Relaxed surfaces of PtAsSe (P213)

Miller indices refer to the conventional cell with roughly a = 6.1 Å. A slab's termination, or an adsorbate's site, needn't be the most stable one. Unless it was free, the lattice is the bulk crystal's, which may come from another functional.

A (100) slab (8 As, 8 Pt and 8 Se atoms), relaxed in r2SCAN+rVV10:
24
Lattice="6.1152 0 0 0 6.1152 0 0 0 24.8271" pbc="T T F"
Se 2.26 2.21 7.118
As 0.732 5.197 7.071
Pt 6.098 2.999 7.886
Pt 2.915 5.953 7.958
Se 5.402 0.601 8.386
As 3.736 3.685 8.406
As 2.32 0.831 10.174
Se 0.743 3.915 10.226
Pt 3.094 3.125 10.857
Pt 0.066 0.165 10.996
As 5.409 2.467 11.562
Se 3.763 5.543 11.602
Se 2.352 2.485 13.225
As 0.706 5.525 13.265
Pt 6.049 3.222 13.831
Pt 3.022 0.067 13.971
Se 5.372 0.857 14.601
As 3.795 3.888 14.653
As 2.38 0.627 16.421
Se 0.713 3.659 16.441
Pt 3.2 2.896 16.869
Pt 0.018 6.057 16.941
Se 3.856 5.268 17.709
As 5.383 2.14 17.756
